Relaxed structures from a DFT study of a regular Zn-O bond near the interface of amorphous HfO2 on amorphous InGa3Zn2O8

They can include metastable forms and reference structures, such as a clean host or a free molecule. Learned potentials proposed many of the starting structures, and made any amorphous part.

A reaction's end (Ga30H2Hf40In10O161Zn20), relaxed in r2SCAN:
263
Lattice="11 0 0 0 11 0 0 0 25.96" pbc="T T T"
O 6.24 8.411 0.016
Ga 0.862 4.831 0.182
O 0.631 1.33 0.394
Ga 1.794 9.365 0.554
O 4.269 10.991 0.668
O 4.499 5.733 0.752
O 10.269 5.831 0.938
O 0.458 8.113 0.856
O 3.421 8.454 0.917
Zn 4.776 1.885 0.99
In 9.746 2.444 1.097
O 7.705 9.962 1.298
Zn 7.292 0.852 1.69
O 1.819 5.521 1.664
O 7.169 5.856 1.7
Zn 7.07 7.971 1.766
In 9.794 9.802 1.802
O 1.063 10.382 1.952
Ga 1.414 1.303 2.133
O 6.223 2.627 2.139
Zn 5.696 4.574 2.073
Ga 4.493 9.775 2.09
O 3.165 2.036 2.183
Ga 0.5 6.784 2.261
O 9.004 7.776 2.332
O 0.595 3.049 2.376
O 9.343 0.855 2.458
Ga 8.883 5.626 2.524
In 3.458 6.766 2.47
O 8.907 3.735 2.56
Zn 2.623 3.849 2.7
O 5.224 8.083 2.852
O 5.772 0.065 2.96
O 1.706 7.861 3.153
O 4.228 4.901 3.383
O 3.358 10.168 3.499
Zn 7.548 2.877 3.619
O 10.581 5.817 3.556
Zn 4.063 1.02 3.708
Ga 1.512 9.671 3.728
Ga 0.145 4.084 3.873
O 10.298 9.648 3.969
O 1.174 0.779 4.064
O 8.164 6.063 4.285
Ga 6.746 10.671 4.447
In 10.082 0.802 4.485
In 9.046 7.966 4.479
O 1.877 4.274 4.569
Ga 5.44 7.906 4.703
O 7.092 8.908 4.692
O 8.015 1.001 4.912
O 3.453 6.903 4.87
O 10.229 2.977 5.023
O 6.6 3.571 5.098
Ga 3.446 5.055 5.165
O 3.68 2.013 5.253
Ga 7.195 5.21 5.541
O 1.602 9.331 5.585
O 5.879 6.46 5.711
O 5.853 0.282 5.938
In 1.89 1.312 6
Ga 2.736 8.034 6.107
Zn 5.05 2.938 6.174
O 4.55 8.718 6.317
O 9.71 7.938 6.45
O 10.805 0.361 6.539
Ga 7.446 1.152 6.736
Zn 10.996 9.351 6.665
Ga 10.414 3.427 6.789
O 4.06 4.562 6.847
Ga 4.711 10.419 7.062
O 1.028 2.692 7.317
O 7.921 5.223 7.262
O 10.513 5.177 7.273
O 3.007 0.06 7.366
Zn 5.607 7.254 7.4
O 9.068 2.346 7.564
O 6.303 2.351 7.562
Ga 9.107 6.641 7.601
O 2.004 7.447 7.688
O 8.301 10.8 7.755
Ga 9.924 0.659 8.195
O 7.368 7.68 8.216
Zn 0.923 5.881 8.251
O 0.364 9.867 8.644
O 5.754 10.441 8.558
In 7.663 3.647 8.667
Ga 4.177 4.691 8.797
Ga 7.412 9.468 8.805
O 4.51 6.698 8.888
Ga 2.172 10.383 8.87
Zn 1.747 2.692 9.019
Zn 5.461 1.534 9.143
O 3.753 2.877 9.103
O 10.189 6.938 9.19
Ga 2.803 7.421 9.427
O 3.426 9.207 9.534
O 5.991 4.675 9.562
O 2.337 5.489 9.588
O 1.942 0.803 9.973
O 9.933 1.065 10.033
Ga 10.69 8.736 10
O 7.148 2.103 10.088
In 6.321 6.701 10.13
O 8.916 9.416 10.085
O 8.824 4.215 10.42
O 6.388 8.89 10.448
Ga 9.578 5.887 10.641
O 1.303 7.866 10.582
O 4.824 0.726 10.744
Ga 4.812 9.912 10.652
O 1.172 3.174 10.78
Ga 8.318 1.006 10.977
O 8.177 6.96 11.111
Zn 0.5 0.476 11.165
In 3.335 2.059 11.164
Ga 1.884 4.843 11.463
Zn 7.221 3.483 11.572
O 3.642 4.112 11.555
Ga 7.911 8.952 11.636
O 10.929 5.295 11.726
O 0.056 9.631 11.824
O 5.235 6.689 11.906
In 10.327 3.127 12.036
O 7.618 10.801 12.159
O 4.417 9.372 12.35
O 8.442 2.159 12.478
Ga 4.792 5.078 12.53
H 8.065 6.312 12.49
Ga 1.129 8.062 12.488
O 2.115 6.379 12.775
O 0.146 1.312 12.888
O 2.956 1.074 12.961
O 6.227 4.063 13.057
Zn 5.676 8.157 13.178
O 1.513 3.866 13.279
O 8.319 5.793 13.312
O 7.566 8.441 13.328
O 10.613 7.442 13.436
H 7.543 5.248 13.545
Zn 10.399 10.383 13.468
Zn 3.413 10.267 13.623
Hf 0.223 5.529 13.895
O 10.06 3.881 14.023
O 2.125 8.639 14.044
Hf 7.434 0.791 14.094
Hf 1.73 2.119 14.088
O 4.257 5.255 14.332
Zn 8.855 7.462 14.452
Hf 3.178 6.949 14.681
O 8.919 10.657 14.702
O 5.767 1.963 14.758
O 4.936 7.933 14.953
O 0.416 10.562 15.098
Hf 5.489 3.899 15.16
O 1.652 5.705 15.339
O 6.142 10.566 15.272
O 8.522 2.072 15.357
O 3.262 2.622 15.502
O 3.225 10.633 15.513
O 10.046 5.891 15.643
O 7.189 4.879 15.652
O 0.686 1.954 15.818
Hf 9.079 4.046 15.83
Hf 10.008 0.788 16.085
O 7.972 7.848 16.124
Hf 4.653 0.877 16.152
Hf 1.567 9.393 16.181
Hf 6.183 8.802 16.42
O 2.757 7.658 16.598
O 0.011 8.033 16.762
O 10.973 3.999 17.023
Hf 0.649 6.113 17.07
Hf 1.903 2.932 17.197
O 5.314 3.95 17.151
O 10.061 10.332 17.504
O 6.005 1.18 17.631
O 5.505 7.149 17.573
Hf 9.138 8.425 17.738
O 8.456 4.223 17.765
Hf 6.832 5.543 17.839
O 4.908 9.719 17.838
O 3.52 1.758 17.877
O 9.598 1.789 17.869
O 7.469 9.606 17.927
O 2.122 10.055 17.924
O 2.175 4.795 18.007
Hf 3.701 8.043 18.437
O 1.1 1.779 18.648
O 8.238 6.784 18.687
Hf 5.284 2.769 18.855
Hf 10.097 3.594 18.909
O 10.76 5.707 18.907
O 1.687 7.482 19.013
Hf 6.436 10.894 19.218
Hf 2.692 0.44 19.339
Hf 10.086 0.372 19.251
O 6.144 4.673 19.499
O 10.137 8.383 19.55
O 3.865 6.386 19.657
O 6.943 2.04 19.819
Hf 1.8 5.591 19.926
O 4.651 0.9 19.998
O 3.304 9.385 20.09
O 8.373 10.764 20.109
O 0.78 10.742 20.199
O 0.757 3.873 20.347
O 8.91 4.483 20.311
O 4.165 3.408 20.445
O 9.883 2.034 20.451
Hf 9.462 6.467 20.458
Hf 0.963 8.728 20.512
O 6.14 9.706 20.911
O 2.388 1.53 21.162
Hf 4.745 5.293 21.202
Hf 7.596 3.256 21.273
O 0.409 6.749 21.276
O 8.051 7.654 21.327
Hf 0.585 2.236 21.511
O 2.672 5.581 21.754
Hf 8.097 9.601 21.802
Hf 4.383 9.022 21.876
O 10.255 9.427 21.935
Hf 4.215 1.983 22.024
O 6.639 4.891 22.025
O 5.282 7.154 22.02
O 2.284 8.419 22.142
O 6.224 2.129 22.511
O 9.135 5.727 22.532
O 4.264 10.939 22.538
O 8.706 2.772 22.908
O 4.238 3.952 22.915
Hf 7.226 6.672 22.971
O 0.507 3.43 23.113
Hf 1.631 6.747 23.079
O 0.424 0.908 23.233
O 7.117 8.725 23.456
O 8.658 10.737 23.478
Hf 10.653 10.13 23.733
Hf 9.698 4.307 23.817
O 3.182 1.694 24.024
O 0.35 8.194 23.982
O 4.241 8.898 24.026
Hf 7.108 2.21 24.403
O 3.087 6.335 24.421
O 0.298 5.77 24.503
O 5.776 5.956 24.484
Hf 3.932 10.839 24.568
O 6.08 0.312 24.713
Hf 1.28 2.141 24.669
Hf 4.137 4.468 24.796
O 8.4 6.736 24.782
O 8.038 3.972 24.992
O 1.917 10.309 24.959
Hf 7.487 9.929 25.128
O 5.434 3.005 25.411
Hf 10.182 7.342 25.388
Hf 4.61 7.441 25.373
O 10.674 3.478 25.512
O 2.327 3.798 25.481
O 9.599 9.422 25.489
Zn 7.223 5.495 25.8
O 8.221 1.327 25.887

A reaction's end (Ga30H2Hf40In10O161Zn20), relaxed in r2SCAN:
263
Lattice="11 0 0 0 11 0 0 0 25.96" pbc="T T T"
O 6.289 8.358 0.006
Ga 0.874 4.822 0.193
O 0.629 1.319 0.377
Ga 1.812 9.342 0.548
O 4.517 5.723 0.744
O 4.277 10.978 0.666
O 0.517 8.055 0.825
O 3.449 8.442 0.912
Zn 4.767 1.88 0.975
O 10.275 5.818 0.952
In 9.732 2.429 1.083
O 7.688 9.948 1.318
Zn 7.277 0.842 1.698
O 1.834 5.5 1.679
O 7.185 5.851 1.702
Zn 7.08 7.957 1.782
In 9.784 9.804 1.812
O 1.048 10.359 1.937
Ga 1.408 1.292 2.116
O 6.215 2.615 2.137
Zn 5.704 4.568 2.067
Ga 4.499 9.765 2.092
O 3.163 2.023 2.178
Ga 0.512 6.77 2.265
O 9.034 7.777 2.327
O 0.599 3.036 2.376
O 9.341 0.849 2.461
Ga 8.901 5.6 2.517
In 3.471 6.757 2.46
O 8.902 3.713 2.554
Zn 2.641 3.836 2.707
O 5.234 8.075 2.857
O 5.771 0.056 2.977
O 1.713 7.85 3.158
O 4.245 4.895 3.386
O 3.354 10.16 3.491
Zn 7.541 2.869 3.615
O 10.593 5.8 3.562
Zn 4.066 1.013 3.7
Ga 1.51 9.662 3.721
Ga 0.171 4.072 3.875
O 10.301 9.643 3.984
O 1.175 0.764 4.053
O 8.176 6.052 4.276
In 10.084 0.804 4.485
In 9.054 7.952 4.476
Ga 6.749 10.656 4.46
O 1.901 4.266 4.578
Ga 5.446 7.893 4.71
O 7.101 8.893 4.693
O 8.018 0.987 4.924
O 3.479 6.901 4.869
O 10.247 2.972 5.026
O 6.609 3.562 5.102
Ga 3.472 5.051 5.175
O 3.698 1.991 5.258
Ga 7.212 5.2 5.536
O 1.61 9.328 5.583
O 5.901 6.453 5.718
O 5.868 0.246 5.968
In 1.902 1.286 5.989
Ga 2.751 8.034 6.1
Zn 5.057 2.931 6.183
O 4.566 8.701 6.343
O 10.807 0.355 6.536
O 9.711 7.925 6.455
Zn 10.989 9.351 6.639
Ga 7.449 1.128 6.748
Ga 10.445 3.411 6.792
O 4.088 4.56 6.863
Ga 4.719 10.399 7.094
O 1.058 2.675 7.31
O 7.922 5.227 7.268
O 10.521 5.163 7.286
O 3.01 0.044 7.368
Zn 5.633 7.222 7.415
O 6.317 2.342 7.565
O 9.095 2.332 7.564
Ga 9.121 6.629 7.611
O 2.031 7.44 7.681
O 8.308 10.784 7.778
Ga 9.936 0.642 8.206
Zn 0.935 5.885 8.244
O 7.372 7.676 8.269
In 7.699 3.622 8.646
O 0.349 9.873 8.636
O 5.751 10.456 8.606
Ga 4.218 4.67 8.842
Ga 7.412 9.473 8.848
O 4.556 6.652 8.912
Ga 2.171 10.357 8.866
Zn 1.793 2.648 9.005
O 3.786 2.856 9.098
Zn 5.445 1.54 9.163
O 10.194 6.93 9.206
Ga 2.85 7.411 9.406
O 3.463 9.202 9.505
O 6.065 4.648 9.626
O 2.339 5.503 9.58
O 1.972 0.774 9.979
O 9.943 1.063 10.047
Ga 10.679 8.733 9.985
O 7.174 2.046 10.06
O 8.91 9.411 10.123
In 6.38 6.699 10.178
O 8.867 4.179 10.399
O 1.337 7.913 10.533
O 6.387 8.908 10.5
Ga 9.564 5.864 10.655
Ga 4.803 9.945 10.658
O 4.827 0.764 10.81
O 1.216 3.164 10.761
Ga 8.333 0.981 11.006
Zn 0.527 0.456 11.163
In 3.31 2.082 11.227
O 8.228 6.948 11.209
O 3.738 4.163 11.434
Ga 1.937 4.848 11.423
Zn 7.109 3.455 11.47
O 10.945 5.261 11.722
Ga 7.902 8.912 11.687
O 0.052 9.621 11.833
O 5.156 6.775 11.86
In 10.291 3.122 11.956
O 7.676 10.771 12.216
Ga 1.249 8.137 12.417
O 4.318 9.438 12.354
O 8.398 2.209 12.468
Ga 4.806 5.145 12.496
O 0.08 1.317 12.829
O 2.124 6.451 12.753
H 9.845 7.438 12.758
O 2.805 1.159 13.019
O 6.301 4.197 12.997
O 1.732 3.981 13.186
H 7.942 5.004 13.238
Zn 5.593 8.226 13.153
O 10.638 7.46 13.31
O 7.513 8.333 13.37
Zn 10.338 10.414 13.47
Zn 3.35 10.379 13.645
O 8.765 5.31 13.668
Hf 0.309 5.457 13.862
Hf 7.391 0.854 14.112
Hf 1.539 2.262 14.11
O 2.088 8.682 14.051
O 10.562 3.587 14.188
O 4.258 5.318 14.289
Zn 8.24 6.979 14.541
O 5.706 2.057 14.69
Hf 3.18 7.014 14.683
O 8.859 10.713 14.732
O 4.932 7.991 14.957
Hf 5.526 4.01 15.112
O 0.346 10.555 15.089
O 8.475 2.167 15.327
O 1.698 5.728 15.314
O 6.091 10.65 15.275
O 3.132 2.647 15.513
O 7.122 5.097 15.643
O 10.157 5.916 15.596
O 3.235 10.651 15.556
Hf 9.072 4.158 15.656
O 0.682 1.86 15.924
Hf 9.952 0.824 16.109
Hf 4.579 1.017 16.121
O 7.876 7.817 16.198
Hf 1.529 9.45 16.2
Hf 6.137 8.891 16.462
O 2.721 7.701 16.595
O 10.998 8.06 16.773
O 10.99 4.016 16.993
O 5.306 3.899 17.072
Hf 0.677 6.141 17.054
Hf 1.865 2.941 17.232
O 10.085 10.37 17.525
O 5.939 1.186 17.62
O 8.473 4.298 17.594
O 5.448 7.179 17.553
Hf 9.146 8.463 17.729
Hf 6.833 5.633 17.802
O 3.481 1.788 17.905
O 9.521 1.804 17.888
O 7.487 9.69 17.891
O 2.105 10.091 17.946
O 2.174 4.827 18.017
O 4.923 9.703 17.953
Hf 3.67 8.064 18.452
O 1.036 1.799 18.71
O 8.217 6.834 18.687
Hf 5.273 2.807 18.835
Hf 10.041 3.627 18.832
O 10.735 5.743 18.864
O 1.66 7.506 19.013
Hf 6.409 10.917 19.227
Hf 10.066 0.411 19.276
Hf 2.661 0.465 19.371
O 6.057 4.741 19.409
O 10.117 8.411 19.545
O 3.839 6.439 19.683
O 6.927 2.069 19.798
Hf 1.773 5.615 19.925
O 4.633 0.919 20.017
O 3.257 9.409 20.115
O 8.354 10.782 20.132
O 8.809 4.508 20.18
O 0.752 10.766 20.231
O 0.686 3.921 20.33
O 4.155 3.419 20.432
Hf 9.453 6.462 20.422
O 9.804 2.089 20.476
Hf 0.947 8.747 20.523
O 6.133 9.71 20.931
O 2.361 1.582 21.18
Hf 4.747 5.292 21.169
Hf 7.665 3.212 21.279
O 0.396 6.766 21.267
O 8.055 7.648 21.319
Hf 0.547 2.292 21.502
O 2.656 5.563 21.748
Hf 8.094 9.592 21.811
Hf 4.368 9.015 21.874
O 10.247 9.432 21.942
Hf 4.216 1.985 22.008
O 6.648 4.86 21.965
O 5.295 7.144 22.022
O 2.278 8.409 22.156
O 9.136 5.646 22.432
O 6.239 2.113 22.496
O 4.231 10.935 22.529
O 4.25 3.948 22.9
Hf 7.236 6.63 22.929
O 8.709 2.777 22.963
O 0.474 3.455 23.12
Hf 1.63 6.732 23.074
O 0.41 0.915 23.226
O 7.192 8.669 23.492
O 8.653 10.737 23.491
Hf 10.649 10.133 23.737
Hf 9.655 4.362 23.875
O 3.174 1.695 24.029
O 0.325 8.183 23.969
O 4.273 8.898 24.023
Hf 7.11 2.177 24.398
O 3.103 6.334 24.408
O 0.315 5.769 24.517
O 5.795 5.932 24.468
Hf 1.265 2.154 24.649
Hf 3.922 10.84 24.559
O 6.068 0.288 24.695
O 8.494 6.531 24.703
Hf 4.141 4.454 24.779
O 1.92 10.28 24.951
O 8.028 3.907 25.066
Hf 7.487 9.927 25.142
O 5.425 2.983 25.399
Hf 10.191 7.335 25.392
Hf 4.634 7.428 25.355
O 10.677 3.479 25.524
O 2.331 3.798 25.474
O 9.591 9.391 25.507
Zn 7.208 5.467 25.804
O 8.211 1.266 25.888

A reaction's end (Ga30H2Hf40In10O161Zn20), relaxed in HSE06:
263
Lattice="11 0 0 0 11 0 0 0 25.96" pbc="T T T"
O 6.233 8.418 0.015
Ga 0.857 4.844 0.161
O 0.634 1.344 0.403
Ga 1.785 9.372 0.562
O 4.489 5.749 0.745
O 4.277 10.998 0.667
O 10.264 5.847 0.926
O 0.449 8.122 0.855
O 3.415 8.466 0.912
Zn 4.766 1.895 0.997
In 9.754 2.452 1.107
O 7.716 9.97 1.277
O 1.809 5.524 1.646
Zn 7.296 0.856 1.675
O 7.17 5.856 1.698
Zn 7.064 7.975 1.764
In 9.782 9.806 1.812
O 1.047 10.385 1.958
Ga 1.405 1.302 2.144
O 6.217 2.634 2.141
Zn 5.688 4.587 2.076
Ga 4.487 9.783 2.089
O 3.151 2.039 2.19
Ga 0.497 6.782 2.249
O 8.993 7.786 2.343
O 0.588 3.041 2.391
O 9.345 0.861 2.462
Ga 8.88 5.635 2.529
In 3.449 6.773 2.454
O 8.909 3.745 2.557
Zn 2.603 3.856 2.696
O 5.205 8.089 2.851
O 5.769 0.064 2.958
O 1.709 7.859 3.132
O 4.206 4.921 3.372
O 10.581 5.812 3.536
O 3.344 10.176 3.486
Zn 7.544 2.89 3.614
Zn 4.046 1.023 3.71
Ga 1.509 9.664 3.723
Ga 0.135 4.084 3.875
O 10.273 9.652 3.965
O 1.162 0.773 4.079
O 8.176 6.071 4.293
Ga 6.738 10.676 4.446
In 10.075 0.799 4.487
In 9.023 7.981 4.483
O 1.867 4.287 4.564
Ga 5.423 7.908 4.699
O 7.074 8.913 4.678
O 8.013 0.991 4.92
O 3.449 6.913 4.874
O 10.234 2.974 5.029
O 6.593 3.594 5.087
Ga 3.428 5.072 5.155
O 3.672 1.995 5.271
Ga 7.195 5.224 5.541
O 1.582 9.308 5.571
O 5.881 6.473 5.706
O 5.848 0.278 5.937
In 1.881 1.308 6.004
Ga 2.732 8.039 6.11
Zn 5.046 2.95 6.166
O 4.541 8.724 6.309
O 9.696 7.935 6.444
O 10.785 0.354 6.544
Ga 7.43 1.145 6.734
Zn 10.989 9.348 6.671
Ga 10.414 3.426 6.792
O 4.048 4.571 6.832
Ga 4.705 10.42 7.058
O 1.014 2.666 7.324
O 7.929 5.225 7.255
O 10.52 5.171 7.278
O 2.994 0.042 7.356
Zn 5.608 7.264 7.398
O 6.304 2.354 7.556
O 9.06 2.359 7.565
Ga 9.114 6.634 7.598
O 2.014 7.444 7.688
O 8.284 10.808 7.763
Ga 9.899 0.681 8.181
O 7.362 7.682 8.22
Zn 0.92 5.897 8.258
O 5.748 10.435 8.549
O 0.383 9.844 8.647
In 7.65 3.657 8.663
Ga 4.176 4.704 8.781
Ga 7.408 9.464 8.803
O 4.507 6.71 8.889
Ga 2.173 10.383 8.873
Zn 1.758 2.688 9.019
Zn 5.469 1.543 9.147
O 3.753 2.894 9.111
O 10.181 6.932 9.194
Ga 2.804 7.423 9.427
O 5.983 4.698 9.526
O 3.417 9.21 9.549
O 2.345 5.488 9.591
O 1.948 0.805 9.971
O 9.925 1.048 10.015
Ga 10.695 8.731 9.998
O 7.147 2.121 10.094
In 6.315 6.705 10.131
O 8.918 9.402 10.08
O 8.805 4.23 10.401
O 6.387 8.896 10.444
Ga 9.566 5.886 10.645
O 1.301 7.851 10.585
O 4.814 0.724 10.731
Ga 4.81 9.913 10.65
O 1.162 3.177 10.78
Ga 8.322 1.028 10.972
Zn 0.491 0.474 11.147
O 8.164 6.957 11.109
In 3.338 2.054 11.161
Ga 1.882 4.838 11.459
Zn 7.261 3.501 11.589
O 3.627 4.091 11.586
Ga 7.908 8.966 11.623
O 10.918 5.29 11.728
O 0.066 9.623 11.819
O 5.241 6.666 11.906
In 10.36 3.128 12.064
O 7.63 10.821 12.153
O 4.43 9.373 12.347
O 8.48 2.17 12.465
Ga 4.79 5.062 12.536
H 8.043 6.321 12.491
Ga 1.129 8.049 12.486
O 2.11 6.364 12.778
O 0.172 1.305 12.884
O 2.97 1.078 12.956
O 6.226 4.054 13.064
Zn 5.681 8.148 13.168
O 1.49 3.855 13.284
O 8.29 5.811 13.316
O 7.568 8.46 13.31
O 10.618 7.436 13.438
Zn 10.434 10.398 13.47
H 7.521 5.265 13.553
Zn 3.414 10.263 13.614
Hf 0.227 5.53 13.896
O 10.044 3.899 14.021
O 2.13 8.627 14.04
Hf 7.444 0.779 14.101
Hf 1.75 2.114 14.091
O 4.267 5.247 14.34
Zn 8.848 7.476 14.436
Hf 3.185 6.942 14.682
O 8.938 10.664 14.695
O 5.778 1.955 14.773
O 4.946 7.92 14.948
O 0.428 10.557 15.115
Hf 5.501 3.892 15.167
O 1.657 5.71 15.341
O 6.157 10.562 15.278
O 8.536 2.064 15.357
O 3.266 2.612 15.508
O 3.233 10.63 15.508
O 7.196 4.867 15.664
O 10.059 5.877 15.65
O 0.692 1.957 15.809
Hf 9.088 4.038 15.835
Hf 10.019 0.782 16.088
O 7.986 7.855 16.122
Hf 4.665 0.861 16.159
Hf 1.584 9.38 16.183
Hf 6.189 8.788 16.424
O 2.775 7.657 16.594
O 0.024 8.023 16.773
O 10.976 3.986 17.029
Hf 0.645 6.095 17.068
Hf 1.907 2.918 17.198
O 5.327 3.945 17.159
O 10.057 10.325 17.506
O 6.01 1.173 17.638
O 5.519 7.141 17.578
Hf 9.144 8.418 17.74
O 8.466 4.218 17.769
Hf 6.838 5.524 17.849
O 4.916 9.709 17.828
O 3.529 1.752 17.876
O 9.611 1.782 17.871
O 7.47 9.589 17.931
O 2.147 10.032 17.924
O 2.169 4.785 18.003
Hf 3.706 8.036 18.439
O 1.114 1.751 18.635
O 8.246 6.773 18.686
Hf 5.288 2.754 18.861
Hf 10.103 3.585 18.916
O 10.77 5.696 18.916
O 1.699 7.474 19.02
Hf 10.099 0.366 19.249
Hf 6.442 10.884 19.218
Hf 2.7 0.428 19.337
O 6.164 4.645 19.512
O 3.866 6.364 19.647
O 10.14 8.368 19.553
O 6.941 2.028 19.831
Hf 1.802 5.584 19.921
O 4.654 0.894 19.994
O 3.328 9.373 20.088
O 8.382 10.756 20.101
O 0.793 10.725 20.186
O 0.768 3.858 20.34
O 8.921 4.469 20.321
O 9.914 2.02 20.445
O 4.178 3.402 20.453
Hf 9.463 6.46 20.457
Hf 0.962 8.717 20.511
O 6.151 9.71 20.913
O 2.394 1.521 21.157
Hf 4.734 5.293 21.207
Hf 7.567 3.276 21.271
O 0.411 6.744 21.277
O 8.061 7.653 21.331
Hf 0.597 2.231 21.515
O 2.67 5.584 21.75
Hf 8.106 9.6 21.796
Hf 4.393 9.028 21.878
O 10.265 9.43 21.933
Hf 4.214 1.981 22.029
O 6.624 4.906 22.03
O 5.277 7.158 22.011
O 2.287 8.418 22.132
O 6.217 2.147 22.52
O 9.124 5.726 22.535
O 4.274 10.944 22.546
O 8.689 2.781 22.897
O 4.226 3.952 22.915
Hf 7.22 6.681 22.969
O 0.504 3.422 23.116
Hf 1.633 6.756 23.074
O 0.429 0.91 23.239
O 7.104 8.734 23.439
O 8.666 10.721 23.476
Hf 10.659 10.13 23.731
Hf 9.697 4.301 23.805
O 3.177 1.69 24.026
O 0.359 8.2 23.983
O 4.236 8.905 24.025
Hf 7.1 2.23 24.41
O 3.085 6.342 24.418
O 0.291 5.777 24.491
O 5.77 5.969 24.484
Hf 3.935 10.843 24.573
O 6.096 0.321 24.72
Hf 1.279 2.146 24.676
Hf 4.132 4.482 24.79
O 8.393 6.777 24.776
O 8.032 3.997 24.968
O 1.924 10.317 24.975
Hf 7.49 9.919 25.114
O 5.424 3.02 25.414
Hf 10.182 7.351 25.382
Hf 4.604 7.45 25.373
O 10.67 3.484 25.513
O 2.322 3.806 25.469
O 9.605 9.427 25.483
Zn 7.235 5.521 25.792
O 8.226 1.378 25.896
